Relaxed structures: R-3m CuAlO2(01-12) on I-42d AgGaS2(101)

4 cells of CuAlO2(01-12) on 2 of AgGaS2(101), with [01-1-1] along [010]; the film is strained by +4.1% and −2.5% in the plane and +0.1% along its normal. The learned potential PET-MAD placed the film on the substrate, for up to three pairs of terminations. DFT then relaxed up to 6 Å on each side of the interface, with the rest of the substrate held and the rest of the film rigid, and the same atoms of each slab alone.

The interface (20 Ag, 32 Al, 32 Cu, 20 Ga, 64 O and 40 S atoms), relaxed in r2SCAN+rVV10:
208
Lattice="5.7346 0 0 0 11.8003 0 0 0 57.6" pbc="T T F"
S 0.87 5.686 7.291
S 3.737 11.586 7.291
Ag 2.686 4.28 7.751
Ag 5.554 10.181 7.751
Ag 5.454 1.109 8.535
Ag 2.586 7.009 8.535
S 4.417 3.369 9.065
S 1.55 9.27 9.065
Ga 0.081 5.209 9.329
Ga 2.948 11.109 9.329
S 1.679 1.091 10.056
S 4.546 6.991 10.056
Ga 2.863 2.936 10.709
Ga 5.731 8.836 10.709
S 1.426 4.65 11.126
S 4.293 10.55 11.126
Ag 0.019 0.664 11.93
Ag 2.886 6.564 11.93
S 4.084 2.476 12.573
S 1.216 8.376 12.573
Ag 0 4.3 13.199
Ag 2.867 10.2 13.199
S 1.434 0.329 14.016
S 4.301 6.229 14.016
Ga 2.867 2.046 14.452
Ga 0 7.947 14.452
S 1.651 3.87 15.079
S 4.518 9.77 15.079
Ga 2.867 5.693 15.705
Ga 0 11.593 15.705
S 4.301 1.511 16.142
S 1.434 7.411 16.142
Ag 0 3.44 16.958
Ag 2.867 9.34 16.958
S 4.084 5.263 17.585
S 1.216 11.163 17.585
Ag 2.867 1.186 18.211
Ag 0 7.087 18.211
S 1.434 3.115 19.027
S 4.301 9.015 19.027
Ga 2.867 4.833 19.464
Ga 0 10.733 19.464
S 4.518 0.756 20.091
S 1.651 6.657 20.091
Ga 0 2.58 20.717
Ga 2.867 8.48 20.717
S 4.301 4.298 21.154
S 1.434 10.198 21.154
Ag 2.867 0.326 21.97
Ag 0 6.227 21.97
S 1.216 2.15 22.597
S 4.084 8.05 22.597
Ag 2.867 3.973 23.223
Ag 0 9.873 23.223
S 4.301 0.002 24.04
S 1.434 5.902 24.04
Ga 0 1.72 24.476
Ga 2.867 7.62 24.476
S 4.518 3.543 25.103
S 1.651 9.443 25.103
Ga 0 5.367 25.729
Ga 2.867 11.267 25.729
S 1.47 1.21 26.164
S 4.251 7.04 26.188
Ag 5.66 8.996 26.895
Ag 2.933 3.149 27.069
S 1.274 4.985 27.575
S 4.013 10.811 27.633
Ag 0.205 0.51 28.239
Ag 2.91 6.817 28.391
S 4.669 2.66 28.885
S 1.24 8.667 29.033
Ga 0.12 4.558 29.51
Ga 2.726 10.355 29.455
Ga 2.894 2.275 30.108
S 4.486 6.187 30.234
S 1.703 0.434 30.308
Ga 5.507 8.148 30.698
S 1.916 4.088 30.88
S 3.873 9.613 31.198
O 0.431 8.078 32.529
O 0.221 2.154 32.746
O 0.257 5.217 32.831
O 0.391 10.989 32.753
Cu 4.211 2.137 33.202
Al 1.196 3.662 33.207
Al 1.221 0.711 33.286
Cu 4.253 5.238 33.327
Al 1.39 9.602 33.328
Cu 4.346 11.01 33.286
Al 1.295 6.591 33.368
Cu 4.351 8.056 33.368
O 2.449 2.173 33.691
O 2.483 5.181 33.776
O 2.502 8.076 33.79
O 2.555 11.042 33.803
O 0.911 0.709 35.112
O 0.907 3.661 35.076
O 0.894 6.651 35.143
O 0.918 9.546 35.104
Cu 4.884 0.702 35.625
Al 2.02 2.195 35.59
Cu 4.887 3.664 35.624
Al 2.023 5.125 35.613
Cu 4.87 6.635 35.642
Al 2.035 8.094 35.642
Cu 4.889 9.568 35.616
Al 2.049 11.056 35.618
O 3.134 0.73 36.164
O 3.13 3.663 36.15
O 3.121 6.615 36.173
O 3.139 9.566 36.171
O 1.523 2.194 37.434
O 1.523 5.136 37.437
O 1.526 11.039 37.437
O 1.525 8.096 37.453
Al 2.634 0.718 37.984
Cu 5.5 2.192 37.981
Al 2.634 3.668 37.984
Cu 5.5 5.142 37.981
Al 2.634 6.618 37.984
Cu 5.5 8.092 37.981
Al 2.634 9.568 37.984
Cu 5.5 11.042 37.981
O 3.752 2.202 38.52
O 3.752 5.152 38.52
O 3.752 8.103 38.52
O 3.752 11.053 38.52
O 2.182 0.711 39.809
O 2.182 3.661 39.809
O 2.182 6.611 39.809
O 2.182 9.561 39.809
Cu 0.432 0.717 40.341
Al 3.3 2.193 40.344
Cu 0.432 3.667 40.341
Al 3.3 5.143 40.344
Cu 0.432 6.617 40.341
Al 3.3 8.093 40.344
Cu 0.432 9.567 40.341
Al 3.3 11.043 40.344
O 4.418 0.727 40.88
O 4.418 3.678 40.88
O 4.418 6.628 40.88
O 4.418 9.578 40.88
O 2.848 2.186 42.169
O 2.848 5.136 42.169
O 2.848 8.086 42.169
O 2.848 11.036 42.169
Al 3.966 0.718 42.704
Cu 1.098 2.192 42.7
Al 3.966 3.668 42.704
Cu 1.098 5.142 42.7
Al 3.966 6.618 42.704
Cu 1.098 8.092 42.7
Al 3.966 9.568 42.704
Cu 1.098 11.042 42.7
O 5.084 2.202 43.239
O 5.084 5.152 43.239
O 5.084 8.103 43.239
O 5.084 11.053 43.239
O 3.514 0.711 44.529
O 3.514 3.661 44.529
O 3.514 6.611 44.529
O 3.514 9.561 44.529
Cu 1.764 0.717 45.06
Al 4.632 2.193 45.063
Cu 1.764 3.667 45.06
Al 4.632 5.143 45.063
Cu 1.764 6.617 45.06
Al 4.632 8.093 45.063
Cu 1.764 9.567 45.06
Al 4.632 11.043 45.063
O 0.006 0.719 45.603
O 0.006 3.669 45.603
O 0.006 6.619 45.603
O 0.006 9.569 45.603
O 4.147 2.193 46.885
O 4.147 5.143 46.885
O 4.147 8.093 46.885
O 4.147 11.043 46.885
Al 5.241 0.719 47.436
Cu 2.394 2.191 47.394
Al 5.241 3.669 47.436
Cu 2.394 5.141 47.394
Al 5.241 6.619 47.436
Cu 2.394 8.091 47.394
Al 5.241 9.569 47.436
Cu 2.394 11.041 47.394
O 0.638 2.193 47.912
O 0.638 5.144 47.912
O 0.638 8.094 47.912
O 0.638 11.044 47.912
O 4.813 0.717 49.316
O 4.813 3.667 49.316
O 4.813 6.617 49.316
O 4.813 9.567 49.316
Al 0.358 2.195 49.728
Al 0.358 5.146 49.728
Al 0.358 8.096 49.728
Al 0.358 11.046 49.728
Cu 3.023 0.716 49.784
Cu 3.023 3.666 49.784
Cu 3.023 6.616 49.784
Cu 3.023 9.566 49.784
O 1.267 0.719 50.326
O 1.267 3.669 50.326
O 1.267 6.62 50.326
O 1.267 9.569 50.326

The strained slab of R-3m CuAlO2(01-12) alone (32 Al, 32 Cu and 64 O atoms), relaxed in r2SCAN+rVV10:
128
Lattice="5.7346 0 0 0 11.8003 0 0 0 30.72" pbc="T T F"
O 0.294 2.196 6.561
O 0.295 5.146 6.561
O 0.295 8.096 6.561
O 0.294 11.046 6.561
Cu 4.274 2.196 7.114
Cu 4.275 5.146 7.114
Cu 4.275 8.096 7.114
Cu 4.274 11.046 7.114
Al 1.2 0.721 7.162
Al 1.2 3.671 7.162
Al 1.2 6.621 7.162
Al 1.2 9.571 7.162
O 2.482 2.196 7.568
O 2.482 5.146 7.568
O 2.482 8.096 7.568
O 2.482 11.046 7.568
O 0.917 0.721 8.967
O 0.917 3.671 8.967
O 0.917 6.621 8.967
O 0.917 9.572 8.967
Al 2.05 2.196 9.448
Al 2.049 5.146 9.447
Al 2.049 8.097 9.447
Al 2.05 11.047 9.448
Cu 4.896 0.721 9.491
Cu 4.896 3.671 9.491
Cu 4.896 6.621 9.49
Cu 4.896 9.571 9.491
O 3.142 0.722 9.995
O 3.142 3.672 9.995
O 3.141 6.622 9.995
O 3.142 9.572 9.995
O 1.544 2.195 11.277
O 1.544 5.145 11.277
O 1.544 8.095 11.277
O 1.544 11.046 11.277
Al 2.652 0.722 11.821
Cu 5.518 2.196 11.818
Al 2.652 3.672 11.821
Cu 5.518 5.146 11.818
Al 2.652 6.622 11.821
Cu 5.518 8.096 11.818
Al 2.652 9.572 11.821
Cu 5.518 11.046 11.818
O 3.77 2.206 12.356
O 3.77 5.157 12.356
O 3.77 8.107 12.356
O 3.77 11.057 12.356
O 2.2 0.715 13.646
O 2.2 3.665 13.646
O 2.2 6.615 13.646
O 2.2 9.565 13.646
Cu 0.45 0.721 14.178
Al 3.318 2.197 14.181
Cu 0.45 3.671 14.178
Al 3.318 5.147 14.181
Cu 0.45 6.621 14.178
Al 3.318 8.097 14.181
Cu 0.45 9.571 14.178
Al 3.318 11.047 14.181
O 4.436 0.731 14.716
O 4.436 3.682 14.716
O 4.436 6.632 14.716
O 4.436 9.582 14.716
O 2.866 2.19 16.005
O 2.866 5.14 16.005
O 2.866 8.09 16.005
O 2.866 11.04 16.005
Al 3.984 0.722 16.54
Cu 1.116 2.196 16.537
Al 3.984 3.672 16.54
Cu 1.116 5.146 16.537
Al 3.984 6.622 16.54
Cu 1.116 8.096 16.537
Al 3.984 9.572 16.54
Cu 1.116 11.046 16.537
O 5.102 2.206 17.076
O 5.102 5.157 17.076
O 5.102 8.107 17.076
O 5.102 11.057 17.076
O 3.532 0.715 18.365
O 3.532 3.665 18.365
O 3.532 6.615 18.365
O 3.532 9.565 18.365
Cu 1.782 0.721 18.897
Al 4.65 2.197 18.9
Cu 1.782 3.671 18.897
Al 4.65 5.147 18.9
Cu 1.782 6.621 18.897
Al 4.65 8.097 18.9
Cu 1.782 9.571 18.897
Al 4.65 11.047 18.9
O 0.024 0.723 19.44
O 0.024 3.673 19.44
O 0.024 6.623 19.44
O 0.024 9.573 19.44
O 4.165 2.197 20.722
O 4.165 5.147 20.722
O 4.165 8.097 20.722
O 4.165 11.047 20.722
Cu 2.412 2.195 21.231
Cu 2.412 5.145 21.231
Cu 2.412 8.095 21.231
Cu 2.412 11.045 21.231
Al 5.259 0.723 21.272
Al 5.259 3.673 21.272
Al 5.259 6.623 21.272
Al 5.259 9.573 21.272
O 0.656 2.197 21.749
O 0.656 5.147 21.749
O 0.656 8.098 21.749
O 0.656 11.048 21.749
O 4.831 0.721 23.153
O 4.831 3.671 23.153
O 4.831 6.621 23.153
O 4.831 9.571 23.153
Cu 3.041 0.72 23.621
Al 0.376 2.199 23.565
Cu 3.041 3.67 23.621
Al 0.376 5.149 23.565
Cu 3.041 6.62 23.621
Al 0.376 8.1 23.565
Cu 3.041 9.57 23.621
Al 0.376 11.05 23.565
O 1.285 0.723 24.163
O 1.285 3.673 24.163
O 1.285 6.623 24.163
O 1.285 9.573 24.163

The interface (20 Ag, 32 Al, 32 Cu, 20 Ga, 64 O and 40 S atoms), relaxed in r2SCAN+rVV10:
208
Lattice="5.7346 0 0 0 11.8003 0 0 0 57.6" pbc="T T F"
S 4.384 3.413 7.244
S 1.516 9.313 7.244
S 1.589 1.16 8.04
S 4.456 7.06 8.04
Ga 5.394 5.062 8.255
Ga 2.527 10.963 8.255
Ga 2.873 2.864 8.81
Ga 0.005 8.764 8.81
S 1.555 4.713 9.37
S 4.422 10.613 9.37
Ag 0.126 0.816 10.079
Ag 2.994 6.716 10.079
S 4.058 2.475 10.749
S 1.191 8.375 10.749
Ag 5.728 4.291 11.342
Ag 2.861 10.191 11.342
S 1.434 0.329 12.197
S 4.301 6.229 12.197
Ga 2.867 2.046 12.633
Ga 0 7.947 12.633
S 1.651 3.87 13.26
S 4.518 9.77 13.26
Ga 2.867 5.693 13.886
Ga 0 11.593 13.886
S 4.301 1.511 14.323
S 1.434 7.411 14.323
Ag 0 3.44 15.139
Ag 2.867 9.34 15.139
S 4.084 5.263 15.766
S 1.216 11.163 15.766
Ag 2.867 1.186 16.392
Ag 0 7.087 16.392
S 1.434 3.115 17.208
S 4.301 9.015 17.208
Ga 2.867 4.833 17.645
Ga 0 10.733 17.645
S 4.518 0.756 18.271
S 1.651 6.657 18.271
Ga 0 2.58 18.898
Ga 2.867 8.48 18.898
S 4.301 4.298 19.335
S 1.434 10.198 19.335
Ag 2.867 0.326 20.151
Ag 0 6.227 20.151
S 1.216 2.15 20.777
S 4.084 8.05 20.777
Ag 2.867 3.973 21.404
Ag 0 9.873 21.404
S 4.301 0.002 22.22
S 1.434 5.902 22.22
Ga 0 1.72 22.657
Ga 2.867 7.62 22.657
S 4.518 3.543 23.284
S 1.651 9.443 23.284
Ga 0 5.367 23.91
Ga 2.867 11.267 23.91
S 1.434 1.184 24.347
S 4.301 7.085 24.347
Ag 2.867 3.113 25.163
Ag 0 9.014 25.163
S 1.216 4.937 25.789
S 4.084 10.837 25.789
Ag 2.903 6.722 26.418
Ag 0.134 0.746 26.467
S 4.4 2.684 27.205
S 1.421 8.64 27.203
Ga 2.824 10.404 27.632
Ga 0.042 4.435 27.685
S 4.441 6.197 28.332
S 1.674 0.4 28.439
Ga 5.64 8.075 28.853
Ga 3.089 2.151 28.994
S 1.739 4.043 29.222
S 4.367 9.952 29.242
Ag 2.611 6.277 30.174
Ag 2.461 9.151 30.465
Ag 0.401 11.545 30.576
Ag 0.411 2.928 30.844
S 4.238 1.534 30.865
S 0.583 7.651 30.928
O 2.654 6.103 32.709
O 2.468 0.113 32.801
O 2.489 3.205 32.805
O 2.623 9.034 32.818
Al 3.455 1.663 33.201
Cu 0.845 6.115 33.242
Cu 0.724 0.088 33.251
Cu 0.812 9.042 33.278
Cu 0.77 3.246 33.393
Al 3.497 4.624 33.382
Al 3.581 7.562 33.381
Al 3.487 10.52 33.408
O 4.699 0.165 33.759
O 4.713 3.186 33.781
O 4.796 6.101 33.809
O 4.775 9.05 33.824
O 3.158 1.669 35.091
O 3.164 4.649 35.176
O 3.186 7.561 35.166
O 3.164 10.511 35.197
Al 4.275 0.212 35.644
Al 4.272 3.137 35.638
Cu 1.412 1.675 35.662
Cu 1.409 4.645 35.696
Al 4.319 6.096 35.666
Cu 1.425 7.57 35.679
Al 4.312 9.048 35.67
Cu 1.407 10.508 35.704
O 5.388 1.673 36.179
O 5.391 4.615 36.203
O 5.408 7.574 36.211
O 5.389 10.536 36.203
O 3.788 0.207 37.477
O 3.787 3.141 37.471
O 3.794 6.098 37.485
O 3.793 9.044 37.486
Cu 2.031 0.198 38.021
Al 4.899 1.674 38.024
Cu 2.031 3.148 38.021
Al 4.899 4.624 38.024
Cu 2.031 6.098 38.021
Al 4.899 7.574 38.024
Cu 2.031 9.048 38.021
Al 4.899 10.524 38.024
O 0.283 0.209 38.559
O 0.283 3.159 38.559
O 0.283 6.109 38.559
O 0.283 9.059 38.559
O 4.447 1.667 39.849
O 4.447 4.617 39.849
O 4.447 7.567 39.849
O 4.447 10.517 39.849
Al 5.565 0.199 40.384
Cu 2.697 1.673 40.381
Al 5.565 3.149 40.384
Cu 2.697 4.623 40.381
Al 5.565 6.099 40.384
Cu 2.697 7.573 40.381
Al 5.565 9.05 40.384
Cu 2.697 10.523 40.381
O 0.949 1.684 40.919
O 0.949 4.634 40.919
O 0.949 7.584 40.919
O 0.949 10.534 40.919
O 5.113 0.192 42.209
O 5.113 3.142 42.209
O 5.113 6.092 42.209
O 5.113 9.042 42.209
Cu 3.363 0.198 42.74
Al 0.496 1.674 42.743
Cu 3.363 3.148 42.74
Al 0.496 4.624 42.743
Cu 3.363 6.098 42.74
Al 0.496 7.574 42.743
Cu 3.363 9.048 42.74
Al 0.496 10.524 42.743
O 1.615 0.209 43.279
O 1.615 3.159 43.279
O 1.615 6.109 43.279
O 1.615 9.059 43.279
O 0.045 1.667 44.568
O 0.045 4.617 44.568
O 0.045 7.567 44.568
O 0.045 10.517 44.568
Al 1.163 0.199 45.103
Cu 4.029 1.673 45.1
Al 1.163 3.149 45.103
Cu 4.029 4.623 45.1
Al 1.163 6.099 45.103
Cu 4.029 7.573 45.1
Al 1.163 9.05 45.103
Cu 4.029 10.523 45.1
O 2.271 1.675 45.643
O 2.271 4.625 45.643
O 2.271 7.575 45.643
O 2.271 10.525 45.643
O 0.677 0.199 46.925
O 0.677 3.149 46.925
O 0.677 6.099 46.925
O 0.677 9.049 46.925
Cu 4.66 0.197 47.434
Cu 4.66 3.147 47.434
Cu 4.66 6.098 47.434
Cu 4.66 9.048 47.434
Al 1.771 1.675 47.475
Al 1.771 4.625 47.475
Al 1.771 7.575 47.475
Al 1.771 10.525 47.475
O 2.903 0.2 47.952
O 2.903 3.15 47.952
O 2.903 6.1 47.952
O 2.903 9.05 47.952
O 1.344 1.673 49.356
O 1.344 4.623 49.356
O 1.344 7.573 49.356
O 1.344 10.523 49.356
Al 2.623 0.202 49.768
Cu 5.289 1.672 49.824
Al 2.623 3.152 49.768
Cu 5.289 4.622 49.824
Al 2.623 6.102 49.768
Cu 5.289 7.572 49.824
Al 2.623 9.052 49.768
Cu 5.289 10.523 49.824
O 3.532 1.676 50.366
O 3.532 4.626 50.366
O 3.532 7.576 50.366
O 3.532 10.526 50.366
